Relaxed surfaces of CaCu2Al (P63/mmc)

Miller indices refer to the conventional cell with roughly a = 4.2 Å, c = 10.0 Å. A slab's termination, or an adsorbate's site, needn't be the most stable one. Unless it was free, the lattice is the bulk crystal's, which may come from another functional.

A (0001) slab (2 Al, 2 Ca and 4 Cu atoms), relaxed in r2SCAN with the first 4 atoms held:
8
Lattice="4.2149 0 0 -2.1074 3.6502 0 0 0 22.887" pbc="T T F"
Ca 2.107 1.217 6.405
Cu 0 2.433 8.383
Al 0 0 8.757
Cu 2.107 1.217 9.132
Ca 0 2.433 11.243
Cu 2.107 1.217 13.522
Al 0 0 13.728
Cu 0 2.433 13.959

A (0001) slab (2 Al, 2 Ca and 4 Cu atoms), relaxed in r2SCAN with the first 4 atoms held:
8
Lattice="4.2149 0 0 -2.1074 3.6502 0 0 0 22.887" pbc="T T F"
Cu 0 2.433 6.416
Al 0 0 6.647
Cu 2.107 1.217 6.851
Ca 0 2.433 9.132
Cu 2.107 1.217 11.128
Al 0 0 11.589
Cu 0 2.433 12.025
Ca 2.107 1.217 13.895

A (0001) slab with Cl added as an adsorbate (6 Al, 6 Ca, 1 Cl and 12 Cu atoms), relaxed in r2SCAN with the first 12 atoms held:
25
Lattice="0 7.3004 0 -6.3223 3.6502 0 0 0 22.887" pbc="T T F"
Cu -4.215 2.433 6.416
Cu 0 2.433 6.416
Cu -2.107 6.084 6.416
Al 0 0 6.647
Al -2.107 3.65 6.647
Al -4.215 7.3 6.647
Cu -2.107 1.217 6.851
Cu -4.215 4.867 6.851
Cu 0 4.867 6.851
Ca -4.215 2.433 9.132
Ca 0 2.433 9.132
Ca -2.107 6.084 9.132
Cu -2.114 1.221 11.185
Cu -4.208 4.871 11.185
Cu 0 4.859 11.184
Al 0 0 11.49
Al -2.108 3.65 11.748
Al -4.215 7.3 11.748
Cu -4.214 2.433 12.071
Cu 0 2.435 12.071
Cu -2.108 6.083 12.071
Ca -1.984 1.145 13.997
Ca -4.338 4.795 13.997
Ca 0 5.008 13.996
Cl 0 7.298 15.64

A (0001) slab with Cl added as an adsorbate (6 Al, 6 Ca, 1 Cl and 12 Cu atoms), relaxed in r2SCAN with the first 12 atoms held:
25
Lattice="0 7.3004 0 -6.3223 3.6502 0 0 0 22.887" pbc="T T F"
Cu -4.215 2.433 6.416
Cu 0 2.433 6.416
Cu -2.107 6.084 6.416
Al 0 0 6.647
Al -2.107 3.65 6.647
Al -4.215 7.3 6.647
Cu -2.107 1.217 6.851
Cu -4.215 4.867 6.851
Cu 0 4.867 6.851
Ca -4.215 2.433 9.132
Ca 0 2.433 9.132
Ca -2.107 6.084 9.132
Cu -2.11 1.218 11.178
Cu -4.215 4.863 11.178
Cu -6.319 8.519 11.178
Al -0.015 0.009 11.642
Al -2.093 3.659 11.642
Al -4.215 7.283 11.642
Cu -4.215 2.433 11.934
Cu 0 2.433 12.164
Cu -2.107 6.084 12.164
Ca -2.211 1.276 13.989
Ca -4.215 4.748 13.989
Ca -6.219 8.577 13.989
Cl -4.215 2.433 15.626
